Relaxed point defects in Sc3IrO6 (R-3)

Each is one defect in a periodic cell, named by the atoms that it adds and removes. Nearby atoms may have rearranged, and its site needn't be the most stable one. Unless it was free, the lattice is the bulk crystal's, which may come from another functional.

One interstitial He atom (HeIr6O36Sc18), relaxed in r2SCAN with the lattice free:
61
Lattice="-0.0149 -0.0087 10.3655 -4.45 -7.6668 10.3783 4.4653 -7.6583 -10.3655" pbc="T T T"
O 3.311 -9.116 -6.182
Ir 4.443 -7.667 -5.189
Sc 2.193 -5.453 -4.77
O 2.638 -7.505 -4.151
O 1.819 -5.282 -2.742
O 0.958 -9.006 -2.091
Sc 2.273 -7.344 -2.125
O 3.511 -8.886 -1.364
Sc 2.196 -10.548 -1.328
O 0.774 -6.753 -0.7
O 1.058 -3.629 -0.707
O 1.843 -10.38 0.692
O 2.916 -7.453 1.339
Sc 0.811 -7.141 1.325
Sc 1.383 -3.395 1.307
O 0.585 -1.423 1.348
Ir 0.023 -10.22 1.718
Sc -0.792 -13.284 2.137
Sc 3.051 -9.373 2.121
O 1.537 -5.313 2.114
O -0.582 -3.682 2.102
O 1.045 -8.728 2.741
O 0.779 -11.865 2.755
Ir 0.003 -5.109 3.467
He 0.672 -2.212 3.47
O -0.762 -13.687 4.162
Sc 0.812 -12.279 4.78
Sc 1.353 -8.514 4.784
O 0.572 -6.552 4.808
O -1.537 -4.905 4.805
O 0.943 -3.942 4.877
O -0.938 -11.457 5.57
O 1.518 -10.453 5.578
O -0.595 -8.804 5.577
Sc -1.379 -6.833 5.59
Sc -0.83 -3.076 5.599
O 0.752 -1.661 6.19
Ir -0.006 -10.233 6.925
O -1.059 -6.603 7.619
O -0.776 -3.476 7.612
Sc -3.077 -5.959 8.239
Sc 0.797 -2.055 8.224
O 0.582 -11.658 8.272
O -1.538 -10.015 8.272
Ir -0.009 -5.12 8.64
O -0.578 -13.911 9.015
Sc -1.369 -11.945 9.047
Sc -0.811 -8.184 9.046
O -2.916 -7.885 9.024
O -1.821 -4.957 9.661
Ir -4.447 -7.67 10.371
O -1.055 -11.716 11.071
O -0.769 -8.577 11.072
O -3.501 -6.455 11.727
Sc -2.188 -4.785 11.689
Sc -2.259 -7.988 12.501
O -0.956 -6.321 12.465
O -1.759 -10.066 13.114
O -2.646 -7.836 14.532
Sc -2.166 -9.927 15.168
O -3.404 -6.204 16.576
